Relaxed point defects in Ba2CrO5 (C2/m)

Each is one defect in a periodic cell, named by the atoms that it adds and removes. Nearby atoms may have rearranged, and its site needn't be the most stable one. Unless it was free, the lattice is the bulk crystal's, which may come from another functional.

V in place of one Cr atom (Ba16Cr7O40V, atomic moments summing to 0.9 μB), relaxed in HSE06:
64
Lattice="3.3516 5.9466 -6.7471 3.3516 -5.9466 -6.7471 -11.103 0 -6.8034" pbc="T T T"
Ba -5.067 0.005 -18.478
O -2.49 -0.002 -17.92
V -0.792 -0.024 -17.85
O -0.353 -0.136 -16.213
O -4.697 -1.646 -15.115
O -4.67 1.662 -15.085
Ba -2.358 -0.057 -14.411
O -7.744 -4.47 -13.547
O -0.538 -1.766 -13.521
O -7.71 -1.473 -13.499
O -0.559 1.447 -13.513
O -7.727 1.483 -13.513
Ba 1.3 -0.054 -12.812
Ba -5.89 -3.041 -12.677
Ba -5.908 3.059 -12.711
O -3.559 4.55 -11.961
O -3.516 -4.554 -11.873
O 3.609 -1.632 -11.911
O 3.584 1.659 -11.938
O -3.528 -1.3 -11.844
O -3.577 1.379 -11.846
Ba -1.232 3.038 -11.785
Ba -8.405 0.007 -11.715
Ba -1.294 -3.006 -11.514
O 1.422 3.055 -11.251
O 1.447 -3.014 -11.222
O -5.756 0.003 -11.195
Cr 3.04 2.998 -11.158
Cr 3.069 -2.968 -11.127
Cr -4.135 0.033 -11.1
O -7.928 -3.001 -10.687
O -0.626 -0.078 -10.739
O -7.936 3.004 -10.711
O 3.494 -2.925 -9.57
O 3.46 2.956 -9.598
O -3.724 0.066 -9.535
Cr -0.246 -0.007 -9.167
Cr -7.511 2.966 -9.156
Cr -7.48 -2.957 -9.137
O -5.858 -2.927 -9.078
O -5.888 2.928 -9.066
O 1.372 0.023 -9.023
Ba -3.2 3.03 -8.851
Ba -3.241 -2.982 -8.554
Ba 4.077 0.003 -8.486
O -0.867 1.342 -8.463
O -0.831 4.646 -8.461
O -0.849 -4.563 -8.444
O -8.062 -1.604 -8.411
O -0.825 -1.332 -8.392
O -8.102 1.621 -8.426
Ba 1.565 -2.95 -7.498
Ba -5.802 0.079 -7.462
Ba 1.547 2.952 -7.512
O -3.862 -1.382 -6.801
O -3.854 1.748 -6.801
O 3.325 4.483 -6.76
Ba -2.001 0.074 -6.021
O 0.304 -1.61 -5.141
O 0.32 1.638 -5.117
O -3.991 0.081 -4.021
Cr -3.606 0.053 -2.448
O -1.988 0.072 -2.329
Ba 0.674 0.007 -1.803

V in place of one Cr atom (Ba16Cr7O40V, charge -1), loosely relaxed in HSE06:
64
Lattice="3.3516 5.9466 -6.7471 3.3516 -5.9466 -6.7471 -11.103 0 -6.8034" pbc="T T T"
Ba -5.044 0 -18.482
O -2.496 -0.001 -17.945
V -0.792 -0.003 -17.902
O -0.331 -0.023 -16.274
O -4.709 -1.654 -15.148
O -4.71 1.658 -15.146
Ba -2.314 -0.005 -14.417
O -7.724 -1.48 -13.522
O -0.545 -1.509 -13.506
O -7.722 1.478 -13.525
O -0.551 1.511 -13.514
Ba 1.257 0.005 -12.755
Ba -5.887 -3.049 -12.705
Ba -5.887 3.051 -12.71
O -3.555 -4.545 -11.961
O -3.557 4.554 -11.991
O 3.644 -1.641 -11.892
O -3.585 -1.335 -11.925
O -3.587 1.337 -11.927
O 3.644 1.638 -11.891
Ba -1.269 -3.014 -11.74
Ba -8.404 0 -11.737
Ba -1.275 3.017 -11.749
O 1.454 -2.99 -11.211
O -5.775 0 -11.217
Cr -4.147 0.001 -11.161
O 1.452 2.984 -11.216
Cr 3.076 -2.977 -11.129
Cr 3.073 2.975 -11.131
O -7.931 -2.981 -10.733
O -0.666 0.004 -10.694
O -7.929 2.974 -10.73
O 3.504 -2.964 -9.569
O -3.699 0.004 -9.61
O 3.501 2.967 -9.571
Cr -7.5 -2.958 -9.175
Cr -7.499 2.959 -9.172
O -5.878 -2.942 -9.097
Cr -0.239 0.003 -9.139
O -5.878 2.944 -9.089
O 1.387 0.003 -9.046
Ba -3.207 -3.023 -8.61
Ba -3.205 3.026 -8.603
Ba 4.072 -0.002 -8.498
O -0.809 -4.604 -8.391
O -8.084 -1.612 -8.444
O -0.814 -1.337 -8.385
O -0.815 1.341 -8.383
O -8.085 1.617 -8.434
O -0.805 4.61 -8.383
Ba 1.557 -2.965 -7.512
Ba -5.732 0.003 -7.488
Ba 1.556 2.962 -7.512
O 3.353 -4.478 -6.759
O -3.857 -1.507 -6.812
O -3.861 1.509 -6.804
O 3.349 4.477 -6.758
Ba -2.062 0.001 -6.039
O 0.306 -1.633 -5.134
O 0.309 1.629 -5.13
O -4.007 -0.005 -3.961
Cr -3.592 0.001 -2.4
O -1.969 0.005 -2.316
Ba 0.682 0 -1.803
